Relaxed crystal structures

K2MnAsCl (P4/nmm), relaxed in r2SCAN+rVV10:
{"group": "P4/nmm", "origin": 2, "cell": {"a": 4.351, "c": 14.384}, "sites": [["K", "2c", 0.25, 0.25, 0.8131], ["K", "2c", 0.25, 0.25, 0.3845], ["Mn", "2a", 0.75, 0.25, 0], ["As", "2c", 0.25, 0.25, 0.0994], ["Cl", "2c", 0.25, 0.25, 0.6008]]}

K2MnSbCl (P4/nmm), relaxed in r2SCAN+rVV10:
{"group": "P4/nmm", "origin": 2, "cell": {"a": 4.549, "c": 14.631}, "sites": [["K", "2c", 0.25, 0.25, 0.8067], ["K", "2c", 0.25, 0.25, 0.3887], ["Mn", "2a", 0.75, 0.25, 0], ["Sb", "2c", 0.25, 0.25, 0.1096], ["Cl", "2c", 0.25, 0.25, 0.5993]]}

Na2MnSbCl (P4/nmm), relaxed in r2SCAN+rVV10:
{"group": "P4/nmm", "origin": 2, "cell": {"a": 4.292, "c": 13.054}, "sites": [["Na", "2c", 0.25, 0.25, 0.8017], ["Na", "2c", 0.25, 0.25, 0.391], ["Mn", "2a", 0.75, 0.25, 0], ["Sb", "2c", 0.25, 0.25, 0.1309], ["Cl", "2c", 0.25, 0.25, 0.5992]]}

Cs2MnSnCl6 (P4/mmm), relaxed in r2SCAN+rVV10:
{"group": "P4/mmm", "cell": {"a": 5.358, "c": 10.467}, "sites": [["Cs", "2h", 0.5, 0.5, 0.2367], ["Mn", "1a", 0, 0, 0], ["Sn", "1b", 0, 0, 0.5], ["Cl", "2f", 0, 0.5, 0], ["Cl", "2e", 0, 0.5, 0.5], ["Cl", "2g", 0, 0, 0.231]]}

Cs2MnSnCl6 (P4/mbm), relaxed in r2SCAN+rVV10:
{"group": "P4/mbm", "cell": {"a": 7.432, "c": 10.691}, "sites": [["Cs", "4f", 0, 0.5, 0.2261], ["Mn", "2a", 0, 0, 0], ["Sn", "2b", 0, 0, 0.5], ["Cl", "4e", 0, 0, 0.2308], ["Cl", "4g", 0.2492, 0.7492, 0], ["Cl", "4h", 0.3206, 0.8206, 0.5]]}

Cs2MnGeCl6 (Amm2), relaxed in r2SCAN+rVV10:
{"group": "Amm2", "cell": {"a": 10.281, "b": 7.357, "c": 7.357}, "sites": [["Cs", "4c", 0.2434, 0, 0], ["Mn", "2a", 0, 0, 0.4982], ["Ge", "2b", 0.5, 0, 0.4887], ["Cl", "4c", 0.2394, 0, 0.5013], ["Cl", "4d", 0, 0.25, 0.2495], ["Cl", "4e", 0.5, 0.2343, 0.2688]]}

Cs2MnGeCl6 (Amm2), relaxed in HSE06+D3:
{"group": "Amm2", "cell": {"a": 10.279, "b": 7.361, "c": 7.362}, "sites": [["Cs", "4c", 0.2429, 0, 0], ["Mn", "2a", 0, 0, 0.4979], ["Ge", "2b", 0.5, 0, 0.4902], ["Cl", "4c", 0.2401, 0, 0.5016], ["Cl", "4d", 0, 0.25, 0.2495], ["Cl", "4e", 0.5, 0.2333, 0.2701]]}

Rb2MnGeCl6 (Amm2), relaxed in r2SCAN+rVV10:
{"group": "Amm2", "cell": {"a": 10.177, "b": 7.249, "c": 7.263}, "sites": [["Rb", "4c", 0.2412, 0, 0], ["Mn", "2a", 0, 0, 0.499], ["Ge", "2b", 0.5, 0, 0.4909], ["Cl", "4c", 0.2406, 0, 0.502], ["Cl", "4d", 0, 0.2499, 0.2499], ["Cl", "4e", 0.5, 0.2398, 0.2648]]}

Cs3Mn2GeCl9 (Amm2), relaxed in r2SCAN+rVV10:
{"group": "Amm2", "cell": {"a": 15.348, "b": 7.298, "c": 7.299}, "sites": [["Cs", "2a", 0, 0, 0], ["Cs", "4c", 0.3278, 0, 0.0007], ["Mn", "4c", 0.1633, 0, 0.4996], ["Ge", "2b", 0.5, 0, 0.4904], ["Cl", "2a", 0, 0, 0.5], ["Cl", "4c", 0.325, 0, 0.5015], ["Cl", "8f", 0.1636, 0.2501, 0.2501], ["Cl", "4e", 0.5, 0.2363, 0.2678]]}

Cs3Mn2GeCl9 (P63/mmc), relaxed in r2SCAN+rVV10:
{"group": "P6_3/mmc", "cell": {"a": 7.291, "c": 17.97}, "sites": [["Cs", "2b", 0, 0, 0.25], ["Cs", "4f", "1/3", "2/3", 0.087], ["Mn", "4f", "1/3", "2/3", 0.6631], ["Ge", "2a", 0, 0, 0], ["Cl", "6h", 0.5088, 0.0176, 0.25], ["Cl", "12k", 0.1704, 0.3408, 0.5845]]}

Cs3Mn2GeCl9 (R3m), relaxed in r2SCAN+rVV10:
{"group": "R3m", "cell": {"a": 7.29, "c": 27.502}, "sites": [["Cs", "3a", 0, 0, 0.002], ["Cs", "3a", 0, 0, 0.2209], ["Cs", "3a", 0, 0, 0.7792], ["Mn", "3a", 0, 0, 0.3877], ["Mn", "3a", 0, 0, 0.4994], ["Ge", "3a", 0, 0, 0.6156], ["Cl", "9b", 0.8278, 0.1722, 0.6697], ["Cl", "9b", 0.1611, 0.8389, 0.5549], ["Cl", "9b", 0.841, 0.159, 0.4446]]}

Cs3Mn2GeCl9 (P-3m1), relaxed in r2SCAN+rVV10:
{"group": "P-3m1", "cell": {"a": 7.251, "c": 8.888}, "sites": [["Cs", "1a", 0, 0, 0], ["Cs", "2d", "1/3", "2/3", 0.6665], ["Mn", "2d", "1/3", "2/3", 0.1613], ["Ge", "1b", 0, 0, 0.5], ["Cl", "3e", 0.5, 0, 0], ["Cl", "6i", 0.1709, 0.8291, 0.3272]]}
